Relaxed structures from a DFT study of these cases:
- the reaction Al* + F* + Hacnac(g) → Al(acnac)* + HF(g) (acnac = 4-iminopent-2-en-2-olate) at a top Al atom (originally bonded to 5 F) on α-AlF3(01-12) at its fivefold site
- the reaction Al(acnac)* + 2 F* → Al vacancy + AlF2(acnac)(g) (acnac = 4-iminopent-2-en-2-olate) at a top Al atom (originally bonded to 5 F) on α-AlF3(01-12) at its fivefold site
- the reaction Al* + 3 F* → Al vacancy + AlF3(g) at a top Al atom (originally bonded to 5 F) on α-AlF3(01-12) at its fivefold site
- the reaction Al* + 3 F* + Hacnac(g) → Al vacancy + AlF2(acnac)(g) + HF(g) (acnac = 4-iminopent-2-en-2-olate) at a top Al atom (originally bonded to 5 F) on α-AlF3(01-12) at its fivefold site
- the vacancy left by removing a top Al atom (originally bonded to 5 F) and 3 F on α-AlF3(01-12) at its fivefold site
- the etch reaction AlF3(s) + Hacnac(g) → AlF2(acnac)(g) + HF(g) (acnac = 4-iminopent-2-en-2-olate) of bulk AlF3 (R-3c)
- a top Al atom (originally bonded to 5 F) carrying 1 acnac (the surface has 1 F fewer; acnac = 4-iminopent-2-en-2-olate) on α-AlF3(01-12) at its fivefold site

They can include metastable forms and reference structures, such as a clean host or a free molecule. Learned potentials proposed many of the starting structures, and made any amorphous part.

A slab (Al48C5F143H8NO), relaxed in r2SCAN+rVV10 with the first 56 atoms held:
206
Lattice="13.872 0 0 0.5614 13.8607 0 0 0 30" pbc="T T F"
F 6.68 0.451 6
F 13.616 0.451 6.001
F 3.353 3.916 6
F 10.285 3.914 6.001
F 6.958 7.379 6.001
F 13.898 7.383 6
F 3.633 10.847 6
F 10.57 10.849 6
F 1.965 0.369 7.363
F 8.901 0.369 7.363
F 3.991 1.794 7.396
F 10.927 1.794 7.397
F 5.574 3.834 7.363
F 12.509 3.834 7.362
F 0.663 5.26 7.395
F 7.6 5.259 7.396
F 2.246 7.3 7.363
F 9.181 7.299 7.362
F 4.272 8.725 7.396
F 11.207 8.725 7.395
F 5.854 10.765 7.363
F 12.791 10.765 7.363
F 0.944 12.19 7.396
F 7.88 12.19 7.396
Al 0.153 0.141 7.579
Al 7.089 0.141 7.579
Al 3.762 3.606 7.579
Al 10.697 3.606 7.58
Al 0.434 7.072 7.579
Al 7.37 7.071 7.579
Al 4.042 10.536 7.579
Al 10.978 10.537 7.579
Al 3.605 0.18 7.966
Al 10.541 0.18 7.967
Al 0.277 3.646 7.966
Al 7.214 3.645 7.967
Al 3.886 7.111 7.966
Al 10.822 7.111 7.965
Al 0.559 10.576 7.966
Al 7.494 10.576 7.966
F 6.93 1.913 8.076
F 13.866 1.913 8.076
F 2.002 3.298 8.083
F 8.938 3.297 8.086
F 3.603 5.378 8.076
F 10.539 5.378 8.075
F 5.611 6.763 8.085
F 12.546 6.763 8.082
F 7.211 8.843 8.075
F 14.147 8.843 8.077
F 2.283 10.227 8.084
F 9.219 10.228 8.083
F 3.883 12.308 8.076
F 10.819 12.308 8.077
F 5.891 13.693 8.084
F 12.827 13.693 8.084
F 4.143 3.339 9.419
F 0.817 6.804 9.42
F 7.746 6.808 9.424
F 4.421 10.271 9.424
F 11.357 10.263 9.415
F 1.097 13.729 9.421
F 8.026 13.734 9.422
F 11.054 3.362 9.467
F 3.291 0.604 9.616
F 10.223 0.6 9.612
F 6.921 4.074 9.618
F 13.846 4.072 9.613
F 3.572 7.539 9.615
F 10.506 7.516 9.617
F 7.176 11 9.614
F 14.116 11.002 9.615
F 5.455 0.598 10.879
F 12.398 0.585 10.871
F 0.687 2.008 10.871
F 7.604 2.016 10.883
F 2.138 4.068 10.867
F 4.276 5.487 10.882
F 11.213 5.474 10.949
F 5.734 7.536 10.878
F 12.675 7.526 10.863
F 0.948 8.948 10.879
F 7.879 8.95 10.882
F 2.409 10.995 10.878
F 9.341 10.995 10.875
F 4.556 12.414 10.884
F 11.491 12.4 10.857
F 9.074 4.065 10.958
Al 0.275 0.277 11.136
Al 7.21 0.279 11.138
Al 3.883 3.745 11.134
Al 0.55 7.204 11.134
Al 7.487 7.209 11.141
Al 4.16 10.675 11.138
Al 11.095 10.668 11.128
Al 10.829 3.73 11.242
Al 3.742 0.284 11.35
Al 10.68 0.266 11.336
Al 0.426 3.74 11.345
Al 4.022 7.215 11.349
Al 0.695 10.675 11.347
Al 7.629 10.678 11.348
Al 7.354 3.749 11.357
Al 10.96 7.207 11.352
F 3.493 2.046 11.614
F 10.432 2.008 11.624
F 5.594 3.422 11.596
F 12.568 3.388 11.609
F 7.091 5.516 11.615
F 14.047 5.505 11.616
F 2.27 6.892 11.613
F 9.201 6.898 11.62
F 3.772 8.979 11.617
F 10.705 8.978 11.594
F 5.875 10.355 11.616
F 12.814 10.352 11.61
F 7.377 12.439 11.614
F 14.322 12.438 11.617
F 2.552 13.814 11.617
F 9.485 13.801 11.606
F 6.896 0.741 12.874
F 13.838 0.746 12.877
F 3.585 4.21 12.876
F 7.169 7.683 12.878
F 14.114 7.68 12.868
F 3.853 11.143 12.878
F 10.784 11.126 12.868
F 10.599 4.112 12.983
F 11.642 13.784 13.043
F 4.125 0.012 13.074
F 0.867 3.458 13.053
F 7.675 3.475 13.077
F 4.409 6.948 13.073
F 11.371 7.012 13.062
F 1.091 10.407 13.068
F 8.012 10.4 13.072
F 11.234 2.059 14.298
F 2.118 0.64 14.445
F 9.058 0.629 14.383
F 4.266 2.146 14.415
F 12.731 4.115 14.357
F 0.973 5.622 14.39
F 7.864 5.626 14.439
F 2.397 7.591 14.424
F 9.323 7.619 14.414
F 4.542 9.084 14.42
F 6.003 11.038 14.444
F 12.944 11.046 14.398
F 1.222 12.547 14.413
F 8.156 12.537 14.389
Al 0.372 0.425 14.525
Al 7.31 0.415 14.521
Al 3.983 3.887 14.525
F 5.72 4.109 14.472
Al 0.653 7.352 14.512
Al 7.589 7.36 14.523
F 11.496 9.083 14.464
Al 4.257 10.819 14.526
Al 11.202 10.812 14.513
Al 10.836 0.394 14.84
Al 10.992 3.793 14.772
Al 3.887 0.401 14.912
Al 0.565 3.875 14.871
Al 7.502 3.862 14.912
Al 4.158 7.336 14.911
Al 11.09 7.315 14.897
Al 0.83 10.799 14.902
Al 7.772 10.798 14.905
F 9.243 3.503 15.011
F 10.746 5.574 15.004
F 5.682 0.074 15.089
F 12.622 0.076 15.111
F 7.163 2.049 15.139
F 0.251 2.07 15.14
F 2.361 3.557 15.106
F 3.842 5.538 15.126
F 5.958 7.039 15.101
F 12.912 7.013 15.106
F 0.519 9.001 15.122
F 7.449 9.007 15.148
F 2.63 10.495 15.104
F 9.572 10.494 15.092
F 4.129 12.462 15.136
F 11.073 12.456 15.128
F 3.628 0.813 16.505
O 10.551 0.842 16.504
F 0.31 4.326 16.473
F 7.232 4.257 16.514
F 3.873 7.747 16.499
F 10.816 7.691 16.502
F 0.529 11.214 16.487
F 7.523 11.248 16.493
N 11.424 3.652 16.644
H 8.805 13.56 16.694
H 12.25 4.22 16.841
C 9.578 1.317 17.236
C 8.448 0.374 17.537
C 10.723 3.457 17.73
H 7.539 0.892 17.84
C 9.625 2.547 17.824
H 9.297 13.544 18.335
H 8.858 2.782 18.551
H 12.025 4.728 18.877
C 11.054 4.243 18.96
H 10.296 5.024 19.076
H 11.02 3.622 19.855

A slab (Al48C5F143H8NO), relaxed in r2SCAN+rVV10 with the first 56 atoms held:
206
Lattice="13.872 0 0 0.5614 13.8607 0 0 0 30" pbc="T T F"
F 6.68 0.451 6
F 13.616 0.451 6.001
F 3.353 3.916 6
F 10.285 3.914 6.001
F 6.958 7.379 6.001
F 13.898 7.383 6
F 3.633 10.847 6
F 10.57 10.849 6
F 1.965 0.369 7.363
F 8.901 0.369 7.363
F 3.991 1.794 7.396
F 10.927 1.794 7.397
F 5.574 3.834 7.363
F 12.509 3.834 7.362
F 0.663 5.26 7.395
F 7.6 5.259 7.396
F 2.246 7.3 7.363
F 9.181 7.299 7.362
F 4.272 8.725 7.396
F 11.207 8.725 7.395
F 5.854 10.765 7.363
F 12.791 10.765 7.363
F 0.944 12.19 7.396
F 7.88 12.19 7.396
Al 0.153 0.141 7.579
Al 7.089 0.141 7.579
Al 3.762 3.606 7.579
Al 10.697 3.606 7.58
Al 0.434 7.072 7.579
Al 7.37 7.071 7.579
Al 4.042 10.536 7.579
Al 10.978 10.537 7.579
Al 3.605 0.18 7.966
Al 10.541 0.18 7.967
Al 0.277 3.646 7.966
Al 7.214 3.645 7.967
Al 3.886 7.111 7.966
Al 10.822 7.111 7.965
Al 0.559 10.576 7.966
Al 7.494 10.576 7.966
F 6.93 1.913 8.076
F 13.866 1.913 8.076
F 2.002 3.298 8.083
F 8.938 3.297 8.086
F 3.603 5.378 8.076
F 10.539 5.378 8.075
F 5.611 6.763 8.085
F 12.546 6.763 8.082
F 7.211 8.843 8.075
F 14.147 8.843 8.077
F 2.283 10.227 8.084
F 9.219 10.228 8.083
F 3.883 12.308 8.076
F 10.819 12.308 8.077
F 5.891 13.693 8.084
F 12.827 13.693 8.084
F 4.144 3.338 9.417
F 0.816 6.803 9.421
F 7.746 6.808 9.423
F 4.42 10.269 9.424
F 11.357 10.264 9.417
F 1.097 13.728 9.42
F 8.026 13.733 9.422
F 11.052 3.362 9.47
F 3.29 0.604 9.615
F 10.225 0.601 9.613
F 6.925 4.072 9.62
F 13.845 4.074 9.612
F 3.571 7.54 9.613
F 10.507 7.519 9.616
F 7.177 10.999 9.615
F 14.117 11.002 9.615
F 5.455 0.597 10.877
F 12.397 0.587 10.87
F 0.688 2.008 10.868
F 7.604 2.015 10.884
F 2.14 4.068 10.863
F 4.278 5.486 10.878
F 11.212 5.474 10.942
F 5.734 7.536 10.872
F 12.674 7.524 10.869
F 0.949 8.947 10.877
F 7.878 8.95 10.885
F 2.41 10.993 10.88
F 9.342 10.995 10.874
F 4.555 12.412 10.882
F 11.492 12.403 10.86
F 9.074 4.065 10.973
Al 0.274 0.276 11.134
Al 7.21 0.278 11.137
Al 3.884 3.743 11.131
Al 0.551 7.204 11.135
Al 7.486 7.208 11.139
Al 4.161 10.673 11.138
Al 11.096 10.67 11.13
Al 10.831 3.733 11.246
Al 3.742 0.282 11.348
Al 10.681 0.27 11.343
Al 0.428 3.739 11.339
Al 4.024 7.214 11.346
Al 0.695 10.674 11.349
Al 7.353 3.747 11.36
Al 10.957 7.206 11.351
Al 7.631 10.678 11.35
F 3.492 2.045 11.613
F 10.435 2.013 11.633
F 5.593 3.42 11.595
F 12.57 3.389 11.608
F 7.088 5.514 11.614
F 14.05 5.504 11.616
F 2.273 6.889 11.61
F 9.197 6.896 11.616
F 3.774 8.976 11.618
F 10.706 8.977 11.595
F 5.876 10.355 11.616
F 12.814 10.352 11.612
F 7.378 12.439 11.614
F 14.322 12.438 11.617
F 2.551 13.814 11.615
F 9.485 13.804 11.607
F 6.892 0.737 12.873
F 13.834 0.744 12.874
F 3.59 4.212 12.873
F 7.164 7.677 12.877
F 14.123 7.684 12.866
F 3.855 11.139 12.879
F 10.787 11.137 12.867
F 0.874 3.452 13.046
F 10.617 4.128 12.992
F 4.125 0.004 13.069
F 7.662 3.467 13.082
F 4.422 6.947 13.068
F 11.348 6.988 13.061
F 1.086 10.406 13.071
F 8.015 10.408 13.074
F 11.643 13.801 13.051
F 12.743 4.138 14.332
F 2.112 0.632 14.427
F 9.051 0.62 14.383
F 4.258 2.141 14.392
F 11.234 2.067 14.351
F 0.971 5.617 14.376
F 7.849 5.618 14.429
F 2.406 7.593 14.385
F 9.316 7.597 14.425
F 4.549 9.081 14.438
F 11.485 9.085 14.405
F 6.005 11.04 14.435
F 12.945 11.037 14.426
F 1.217 12.542 14.419
F 8.149 12.536 14.431
Al 0.367 0.421 14.521
Al 7.308 0.415 14.517
Al 3.982 3.879 14.521
F 5.718 4.096 14.511
Al 7.58 7.349 14.521
Al 0.664 7.356 14.512
Al 4.263 10.82 14.526
Al 11.198 10.812 14.512
Al 11.024 3.828 14.781
Al 3.881 0.401 14.904
Al 10.82 0.389 14.863
Al 0.563 3.865 14.854
Al 7.514 3.852 14.921
Al 4.156 7.332 14.9
Al 11.088 7.332 14.891
Al 0.835 10.797 14.909
Al 7.771 10.79 14.917
F 9.257 3.514 14.997
F 5.676 0.084 15.088
F 12.625 0.081 15.123
F 0.256 2.072 15.127
F 2.357 3.551 15.102
F 3.829 5.533 15.114
F 10.769 5.586 15.065
F 5.949 7.032 15.112
F 12.904 7.034 15.056
F 0.533 8.998 15.13
F 7.442 8.996 15.133
F 2.637 10.492 15.099
F 9.571 10.486 15.094
F 4.13 12.463 15.139
F 11.071 12.452 15.125
F 7.175 2.04 15.156
F 3.601 0.832 16.489
F 10.474 0.76 16.469
O 0.284 4.288 16.527
F 7.284 4.255 16.526
F 3.824 7.712 16.492
F 10.839 7.78 16.484
F 0.558 11.195 16.503
F 7.496 11.19 16.509
N 11.269 3.437 16.652
H 1.403 6.599 16.671
H 10.725 2.601 16.872
C 13.64 5.28 17.207
C 0.696 6.427 17.496
C 11.494 4.15 17.72
H 14.038 7.344 17.746
C 12.395 5.261 17.763
H 1.362 6.174 18.326
H 12.15 6.06 18.451
H 10.251 2.866 18.92
C 10.766 3.823 18.987
H 10.015 4.601 19.155
H 11.436 3.83 19.846

A slab (Al48C5F143H8NO), relaxed in r2SCAN+rVV10 with the first 56 atoms held:
206
Lattice="13.872 0 0 0.5614 13.8607 0 0 0 30" pbc="T T F"
F 6.68 0.451 6
F 13.616 0.451 6.001
F 3.353 3.916 6
F 10.285 3.914 6.001
F 6.958 7.379 6.001
F 13.898 7.383 6
F 3.633 10.847 6
F 10.57 10.849 6
F 1.965 0.369 7.363
F 8.901 0.369 7.363
F 3.991 1.794 7.396
F 10.927 1.794 7.397
F 5.574 3.834 7.363
F 12.509 3.834 7.362
F 0.663 5.26 7.395
F 7.6 5.259 7.396
F 2.246 7.3 7.363
F 9.181 7.299 7.362
F 4.272 8.725 7.396
F 11.207 8.725 7.395
F 5.854 10.765 7.363
F 12.791 10.765 7.363
F 0.944 12.19 7.396
F 7.88 12.19 7.396
Al 0.153 0.141 7.579
Al 7.089 0.141 7.579
Al 3.762 3.606 7.579
Al 10.697 3.606 7.58
Al 0.434 7.072 7.579
Al 7.37 7.071 7.579
Al 4.042 10.536 7.579
Al 10.978 10.537 7.579
Al 3.605 0.18 7.966
Al 10.541 0.18 7.967
Al 0.277 3.646 7.966
Al 7.214 3.645 7.967
Al 3.886 7.111 7.966
Al 10.822 7.111 7.965
Al 0.559 10.576 7.966
Al 7.494 10.576 7.966
F 6.93 1.913 8.076
F 13.866 1.913 8.076
F 2.002 3.298 8.083
F 8.938 3.297 8.086
F 3.603 5.378 8.076
F 10.539 5.378 8.075
F 5.611 6.763 8.085
F 12.546 6.763 8.082
F 7.211 8.843 8.075
F 14.147 8.843 8.077
F 2.283 10.227 8.084
F 9.219 10.228 8.083
F 3.883 12.308 8.076
F 10.819 12.308 8.077
F 5.891 13.693 8.084
F 12.827 13.693 8.084
F 4.143 3.338 9.418
F 0.816 6.804 9.421
F 7.746 6.809 9.424
F 4.421 10.27 9.423
F 11.357 10.265 9.417
F 1.097 13.727 9.419
F 8.029 13.732 9.421
F 11.053 3.362 9.47
F 3.292 0.604 9.615
F 10.224 0.599 9.614
F 6.923 4.075 9.618
F 13.846 4.071 9.614
F 3.571 7.539 9.614
F 10.508 7.518 9.617
F 7.177 11.001 9.614
F 14.115 11.001 9.615
F 5.459 0.599 10.878
F 12.396 0.582 10.874
F 0.687 2.007 10.868
F 7.606 2.016 10.879
F 2.137 4.065 10.868
F 4.276 5.486 10.877
F 11.213 5.476 10.949
F 5.734 7.535 10.875
F 12.675 7.527 10.864
F 0.947 8.946 10.88
F 7.878 8.951 10.881
F 2.409 10.994 10.875
F 9.341 10.997 10.876
F 4.556 12.412 10.882
F 11.491 12.402 10.862
F 9.075 4.065 10.963
Al 0.276 0.276 11.13
Al 7.212 0.279 11.135
Al 3.883 3.744 11.132
Al 0.549 7.202 11.136
Al 7.487 7.21 11.141
Al 4.16 10.673 11.138
Al 11.095 10.67 11.129
Al 10.83 3.733 11.246
Al 3.745 0.282 11.348
Al 10.68 0.269 11.341
Al 0.425 3.738 11.347
Al 4.022 7.213 11.348
Al 0.695 10.674 11.345
Al 7.629 10.678 11.348
Al 7.354 3.749 11.355
Al 10.959 7.208 11.353
F 3.494 2.044 11.614
F 10.433 2.01 11.631
F 5.595 3.42 11.591
F 12.567 3.387 11.609
F 7.091 5.516 11.614
F 14.046 5.504 11.616
F 2.269 6.89 11.611
F 9.2 6.899 11.619
F 3.772 8.977 11.616
F 10.705 8.981 11.596
F 5.875 10.356 11.616
F 12.814 10.353 11.612
F 7.378 12.441 11.614
F 14.325 12.437 11.616
F 2.554 13.812 11.614
F 9.486 13.803 11.61
F 6.911 0.743 12.875
F 13.834 0.744 12.866
F 3.589 4.211 12.871
F 7.166 7.684 12.876
F 14.115 7.677 12.871
F 3.85 11.14 12.878
F 10.785 11.138 12.87
F 10.608 4.12 12.991
F 4.142 0.006 13.067
F 0.855 3.457 13.057
F 7.674 3.47 13.072
F 4.409 6.944 13.07
F 11.371 7.01 13.061
F 1.095 10.403 13.067
F 8.011 10.402 13.072
F 11.62 13.785 13.059
F 11.215 2.061 14.328
F 2.131 0.647 14.396
F 4.286 2.142 14.407
F 12.73 4.113 14.38
F 0.966 5.617 14.409
F 7.866 5.628 14.429
F 2.395 7.586 14.419
F 9.321 7.629 14.406
F 4.538 9.081 14.416
F 11.503 9.086 14.44
F 6 11.036 14.442
F 12.949 11.047 14.391
F 1.247 12.541 14.406
F 8.15 12.536 14.394
Al 0.393 0.42 14.502
Al 7.301 0.411 14.521
F 9.057 0.609 14.482
Al 3.986 3.883 14.52
F 5.721 4.114 14.458
Al 0.652 7.347 14.517
Al 7.588 7.36 14.521
Al 4.257 10.816 14.525
Al 11.204 10.807 14.51
Al 10.996 3.835 14.788
Al 3.887 0.403 14.901
Al 10.845 0.373 14.866
Al 0.564 3.864 14.888
Al 7.497 3.865 14.904
Al 4.156 7.331 14.909
Al 11.088 7.328 14.896
Al 0.835 10.796 14.894
Al 7.771 10.795 14.909
F 9.236 3.5 15.005
F 10.728 5.596 15.011
F 12.644 0.05 15.089
F 5.678 0.07 15.099
F 0.252 2.048 15.139
F 7.16 2.043 15.14
F 2.369 3.536 15.082
F 3.84 5.533 15.124
F 5.956 7.036 15.098
F 12.907 7.021 15.108
F 0.523 9.001 15.126
F 7.445 9.006 15.144
F 2.631 10.493 15.112
F 9.575 10.493 15.086
F 4.124 12.463 15.127
F 11.095 12.442 15.165
F 3.587 0.816 16.486
H 10.115 1.853 16.546
O 11.26 3.573 16.524
F 0.366 4.27 16.496
F 7.232 4.253 16.505
F 3.865 7.746 16.495
F 10.815 7.739 16.492
F 0.517 11.231 16.476
F 7.517 11.235 16.495
N 10.561 0.944 16.628
H 12.79 12.892 17.377
C 11.355 0.97 17.698
C 11.586 3.425 17.759
H 12.868 5.064 18.075
C 12.471 13.539 18.196
H 11.166 5.412 18.346
C 11.647 2.172 18.367
C 11.947 4.663 18.501
H 11.683 13.001 18.732
H 13.308 13.69 18.872
H 12.077 2.123 19.357
H 12.083 4.48 19.564

A slab (Al48C5F143H8NO), relaxed in r2SCAN+rVV10 with the first 56 atoms held:
206
Lattice="13.872 0 0 0.5614 13.8607 0 0 0 30" pbc="T T F"
F 6.68 0.451 6
F 13.616 0.451 6.001
F 3.353 3.916 6
F 10.285 3.914 6.001
F 6.958 7.379 6.001
F 13.898 7.383 6
F 3.633 10.847 6
F 10.57 10.849 6
F 1.965 0.369 7.363
F 8.901 0.369 7.363
F 3.991 1.794 7.396
F 10.927 1.794 7.397
F 5.574 3.834 7.363
F 12.509 3.834 7.362
F 0.663 5.26 7.395
F 7.6 5.259 7.396
F 2.246 7.3 7.363
F 9.181 7.299 7.362
F 4.272 8.725 7.396
F 11.207 8.725 7.395
F 5.854 10.765 7.363
F 12.791 10.765 7.363
F 0.944 12.19 7.396
F 7.88 12.19 7.396
Al 0.153 0.141 7.579
Al 7.089 0.141 7.579
Al 3.762 3.606 7.579
Al 10.697 3.606 7.58
Al 0.434 7.072 7.579
Al 7.37 7.071 7.579
Al 4.042 10.536 7.579
Al 10.978 10.537 7.579
Al 3.605 0.18 7.966
Al 10.541 0.18 7.967
Al 0.277 3.646 7.966
Al 7.214 3.645 7.967
Al 3.886 7.111 7.966
Al 10.822 7.111 7.965
Al 0.559 10.576 7.966
Al 7.494 10.576 7.966
F 6.93 1.913 8.076
F 13.866 1.913 8.076
F 2.002 3.298 8.083
F 8.938 3.297 8.086
F 3.603 5.378 8.076
F 10.539 5.378 8.075
F 5.611 6.763 8.085
F 12.546 6.763 8.082
F 7.211 8.843 8.075
F 14.147 8.843 8.077
F 2.283 10.227 8.084
F 9.219 10.228 8.083
F 3.883 12.308 8.076
F 10.819 12.308 8.077
F 5.891 13.693 8.084
F 12.827 13.693 8.084
F 4.143 3.339 9.418
F 0.816 6.803 9.419
F 7.746 6.811 9.426
F 4.421 10.27 9.423
F 11.356 10.266 9.416
F 1.097 13.726 9.419
F 8.027 13.733 9.422
F 11.052 3.365 9.472
F 3.292 0.605 9.615
F 10.222 0.597 9.612
F 6.925 4.074 9.619
F 13.848 4.07 9.614
F 3.572 7.54 9.614
F 10.505 7.514 9.617
F 7.177 11.001 9.614
F 14.114 11.002 9.614
F 5.458 0.601 10.88
F 12.395 0.581 10.873
F 0.688 2.006 10.868
F 7.607 2.016 10.882
F 2.138 4.066 10.87
F 4.277 5.488 10.877
F 5.734 7.538 10.879
F 12.674 7.526 10.86
F 0.946 8.946 10.878
F 7.879 8.953 10.885
F 2.408 10.994 10.874
F 9.341 11 10.878
F 4.556 12.413 10.881
F 11.491 12.4 10.868
F 9.076 4.067 10.965
F 11.213 5.475 10.965
Al 0.276 0.276 11.132
Al 7.211 0.28 11.137
Al 3.884 3.745 11.133
Al 0.549 7.201 11.133
Al 7.487 7.211 11.143
Al 4.159 10.674 11.137
Al 11.094 10.669 11.129
Al 3.744 0.283 11.349
Al 10.678 0.267 11.337
Al 0.426 3.737 11.349
Al 10.829 3.729 11.251
Al 4.022 7.214 11.349
Al 0.694 10.673 11.345
Al 7.628 10.68 11.35
Al 7.355 3.75 11.359
Al 10.958 7.21 11.35
F 3.494 2.045 11.614
F 10.43 2.005 11.625
F 5.595 3.421 11.592
F 12.568 3.384 11.607
F 7.091 5.518 11.615
F 14.046 5.504 11.615
F 2.269 6.891 11.611
F 9.201 6.901 11.623
F 3.771 8.978 11.616
F 10.702 8.981 11.59
F 5.874 10.357 11.616
F 12.813 10.351 11.611
F 7.375 12.442 11.614
F 14.323 12.436 11.617
F 2.553 13.812 11.614
F 9.484 13.8 11.609
F 6.912 0.743 12.878
F 13.833 0.743 12.868
F 3.59 4.214 12.871
F 7.171 7.685 12.88
F 14.113 7.678 12.867
F 3.845 11.143 12.876
F 10.785 11.121 12.875
F 10.609 4.084 12.995
F 4.14 0.005 13.067
F 0.854 3.455 13.058
F 7.676 3.473 13.077
F 4.411 6.948 13.071
F 11.371 7.039 13.061
F 1.089 10.404 13.067
F 8.011 10.411 13.074
F 11.616 13.798 13.055
F 11.259 2.064 14.343
F 2.125 0.645 14.394
F 4.286 2.144 14.402
F 12.733 4.109 14.394
F 0.972 5.615 14.397
F 7.869 5.631 14.43
F 2.394 7.589 14.412
F 9.321 7.636 14.433
F 4.54 9.086 14.419
F 5.997 11.046 14.432
F 12.941 11.045 14.395
F 1.238 12.54 14.417
F 8.151 12.546 14.406
Al 0.386 0.421 14.509
Al 7.3 0.422 14.529
F 9.055 0.626 14.476
Al 3.99 3.885 14.52
F 5.723 4.119 14.462
Al 0.653 7.342 14.51
Al 7.585 7.361 14.527
F 11.49 9.087 14.515
Al 4.253 10.82 14.524
Al 11.196 10.815 14.521
Al 10.988 3.786 14.809
Al 3.883 0.407 14.901
Al 10.831 0.396 14.852
Al 0.568 3.866 14.893
Al 7.502 3.864 14.915
Al 4.154 7.334 14.911
Al 11.087 7.311 14.891
Al 0.83 10.792 14.894
Al 7.762 10.804 14.909
F 9.235 3.484 15.017
F 10.716 5.573 14.951
F 5.674 0.075 15.101
F 12.635 0.052 15.085
F 0.254 2.052 15.147
F 7.146 2.051 15.145
F 2.372 3.535 15.08
F 3.839 5.536 15.125
F 5.953 7.04 15.106
F 12.908 7.005 15.095
F 0.515 8.995 15.12
F 7.438 9.012 15.141
F 2.626 10.492 15.108
F 9.564 10.504 15.096
F 4.121 12.465 15.13
F 11.079 12.456 15.148
F 3.575 0.826 16.483
O 10.58 0.888 16.517
F 0.392 4.294 16.501
F 7.231 4.275 16.508
F 10.837 7.6 16.521
F 3.851 7.755 16.494
F 0.513 11.211 16.482
F 7.497 11.237 16.497
N 11.335 3.839 16.712
H 11.307 4.843 16.878
H 12.701 12.679 17.423
C 11.382 0.812 17.55
C 11.81 3.291 17.805
C 11.968 1.909 18.117
C 12.148 13.309 18.127
H 11.177 12.837 18.294
H 11.959 5.243 18.716
C 12.274 4.215 18.893
H 13.367 4.194 18.904
H 12.533 1.721 19.02
H 12.703 13.336 19.061
H 11.92 3.887 19.869
